Relaxed surfaces of LaY7O12 (C2/c)

Miller indices refer to the conventional cell with roughly a = 15.1 Å, b = 10.7 Å, c = 10.7 Å, beta = 134.8°. A slab's termination, or an adsorbate's site, needn't be the most stable one. Unless it was free, the lattice is the bulk crystal's, which may come from another functional.

A (21-1) slab (12 La, 144 O and 84 Y atoms), relaxed in r2SCAN with the first 80 atoms held:
240
Lattice="15.1022 0 0 7.5037 13.1163 0 0 0 33.1763" pbc="T T F"
O 14.986 2.164 13.972
O 20.811 11.95 13.997
O 9.396 12.128 13.979
O 3.851 1.865 14.212
O 7.198 8.817 14.235
O 11.51 2.42 14.341
O 19.155 8.817 14.335
O 13.013 5.184 14.39
O 13.043 12.317 14.39
O 7.294 2.215 14.528
O 9.5 5.252 14.527
O 5.884 5.562 14.486
Y 1.876 3.021 14.844
Y 5.405 3.375 14.848
Y 7.793 6.712 14.834
Y 9.183 9.949 14.826
Y 11.529 0.117 14.885
Y 9.409 3.01 14.858
La 0 0 15.05
Y 7.551 0 15.05
La 3.752 6.558 15.05
Y 11.303 6.558 15.05
Y 13.197 10.106 15.242
Y 11.077 12.999 15.215
Y 13.423 3.168 15.274
Y 14.813 6.404 15.266
Y 17.201 9.741 15.252
Y 20.73 10.096 15.256
O 16.722 7.554 15.614
O 13.106 7.865 15.573
O 15.312 10.901 15.572
O 9.563 0.799 15.71
O 9.593 7.932 15.71
O 3.451 4.299 15.765
O 11.096 10.697 15.759
O 15.408 4.3 15.865
O 18.755 11.252 15.888
O 13.21 0.988 16.121
O 1.795 1.166 16.103
O 7.62 10.953 16.128
O 7.408 6.533 17.049
O 5.729 3.203 17.074
O 9.417 3.381 17.055
O 7.219 0.07 17.312
O 11.376 6.234 17.289
O 4.074 0.07 17.411
O 3.932 6.789 17.417
O 13.064 3.57 17.466
O 20.537 9.553 17.466
O 14.818 6.584 17.604
O 17.025 9.621 17.603
O 13.409 9.932 17.563
Y 9.204 1.201 17.902
Y 9.4 7.39 17.92
Y 16.933 7.38 17.935
Y 12.929 7.744 17.924
Y 15.317 11.081 17.91
Y 3.951 4.486 17.961
La 7.524 4.369 18.126
Y 15.075 4.369 18.126
La 11.276 10.927 18.126
Y 18.827 10.927 18.126
Y 2.12 0.994 18.328
Y 5.649 1.349 18.332
Y 13.218 1.359 18.318
Y 11.097 4.252 18.291
Y 7.235 10.774 18.342
Y 5.845 7.537 18.35
O 15.333 2.154 18.649
O 20.63 12.234 18.65
O 9.144 11.923 18.69
O 11.117 1.95 18.835
O 17.087 5.168 18.786
O 10.975 8.668 18.841
O 17.118 12.301 18.786
O 7.83 8.669 18.941
O 3.673 2.505 18.964
O 7.641 2.205 19.204
O 5.632 5.357 19.197
O 9.319 5.535 19.179
O 9.468 3.203 7.851
O 5.58 3.277 7.891
O 7.573 6.638 7.87
O 7.305 0.013 8.233
O 11.376 6.329 8.169
O 3.916 6.724 8.227
O 13.469 9.844 8.349
O 3.994 0.078 8.354
O 13.136 3.51 8.414
O 14.914 6.604 8.417
O 17.024 9.626 8.417
O 20.579 9.631 8.436
La 7.553 4.378 8.456
Y 17.01 7.394 8.726
Y 12.988 7.689 8.739
Y 15.315 11.058 8.735
Y 9.118 1.249 8.791
Y 4.078 4.565 8.842
Y 9.435 7.279 8.827
La 11.438 10.972 8.792
Y 11.116 4.233 8.916
Y 5.653 1.376 8.992
Y 14.997 4.45 8.997
Y 5.883 7.537 8.975
Y 18.838 10.806 8.979
Y 13.263 1.435 9.195
Y 2.195 0.951 9.259
O 15.437 2.156 9.343
Y 7.188 10.751 9.253
O 20.624 12.316 9.332
O 9.125 11.86 9.358
O 17.088 5.129 9.564
O 11.001 8.753 9.577
O 17.196 12.283 9.559
O 11.149 1.871 9.653
O 3.64 2.548 9.801
O 7.912 8.714 9.77
O 9.291 5.455 9.945
O 7.636 2.278 9.967
O 5.744 5.361 9.954
O 13.266 7.569 10.916
O 16.997 7.739 10.891
O 14.97 10.918 10.896
O 18.957 10.607 11.135
O 11.505 11.183 11.141
O 14.754 4.43 11.166
O 11.623 4.453 11.235
O 5.48 0.829 11.313
O 5.522 7.94 11.298
O 13.496 1.223 11.384
O 7.233 10.985 11.446
O 1.977 0.83 11.454
Y 16.777 5.575 11.744
Y 15.404 2.355 11.78
Y 11.501 8.876 11.761
Y 9.406 11.699 11.764
Y 16.952 11.781 11.764
Y 20.453 12.161 11.788
Y 3.821 2.2 11.981
La 11.301 2.233 11.963
Y 7.51 8.711 11.971
La 15.083 8.742 11.962
Y 7.273 2.066 12.15
Y 9.656 5.348 12.134
Y 5.712 5.737 12.121
Y 18.682 8.596 12.133
Y 13.16 5.725 12.184
Y 13.403 11.945 12.176
O 5.571 3.505 12.508
O 7.8 6.546 12.506
O 9.195 3.178 12.55
O 2.057 3.553 12.641
O 9.547 9.57 12.622
O 18.685 6.311 12.666
O 18.544 13.047 12.69
O 11.215 6.892 12.793
O 15.39 13.056 12.771
O 15.199 6.579 13.041
O 13.174 9.748 13.02
O 16.879 9.912 13.014
O 14.931 10.906 20.136
O 13.251 7.574 20.162
O 16.957 7.737 20.156
O 14.74 4.43 20.405
O 18.915 10.594 20.383
O 5.467 0.817 20.535
O 11.587 4.438 20.487
O 11.445 11.175 20.511
O 13.431 1.191 20.626
O 5.481 7.915 20.555
O 1.954 0.865 20.668
O 7.228 10.94 20.671
Y 15.353 2.303 21.026
Y 16.728 5.541 21.001
Y 11.448 8.889 21.044
Y 16.97 11.76 20.992
Y 20.475 12.138 21.042
Y 9.316 11.749 21.055
La 11.326 2.136 21.213
Y 3.704 2.169 21.196
La 15.047 8.744 21.214
Y 7.518 8.774 21.205
Y 7.222 2.014 21.397
Y 9.677 5.325 21.388
Y 13.178 5.704 21.413
Y 5.622 5.786 21.413
Y 18.629 8.61 21.415
Y 13.353 11.91 21.433
O 5.547 3.539 21.723
O 7.795 6.5 21.73
O 9.131 3.146 21.792
O 2.044 3.54 21.863
O 9.506 9.545 21.878
O 18.507 13.032 21.941
O 18.625 6.302 22.035
O 11.173 6.878 22.041
O 15.376 13.056 22.011
O 15.16 6.567 22.28
O 13.133 9.747 22.285
O 16.865 9.916 22.26
O 14.991 2.091 23.209
O 20.839 12.03 23.231
O 9.284 12.124 23.223
O 3.884 1.821 23.375
O 7.116 8.771 23.406
O 11.477 2.498 23.523
O 12.934 5.202 23.617
O 19.13 8.732 23.599
O 13.042 12.357 23.612
O 7.19 2.214 23.833
O 9.506 5.169 23.845
O 5.903 5.625 23.818
Y 5.329 3.418 23.917
Y 7.84 6.734 23.923
Y 9.363 2.934 23.981
Y 1.871 2.993 24.184
Y 11.293 6.679 24.198
Y 9.145 9.949 24.202
Y 15.133 13.035 24.179
Y 11.511 0.136 24.26
Y 20.695 10.206 24.349
Y 10.95 12.92 24.334
Y 13.508 3.12 24.385
Y 14.815 6.427 24.441
La 18.692 6.514 24.385
Y 17.142 9.797 24.438
Y 13.12 10.092 24.45
O 9.551 7.855 24.74
La 22.577 13.107 24.721
O 9.491 0.859 24.762
O 3.53 4.291 24.822
O 16.662 7.642 24.827
O 13.106 7.859 24.76
O 15.216 10.881 24.76
O 15.322 4.356 24.943
O 11.112 10.761 24.949
O 18.754 11.157 25.008
O 1.944 1.092 25.285
O 13.159 1.166 25.325
O 7.455 10.848 25.306
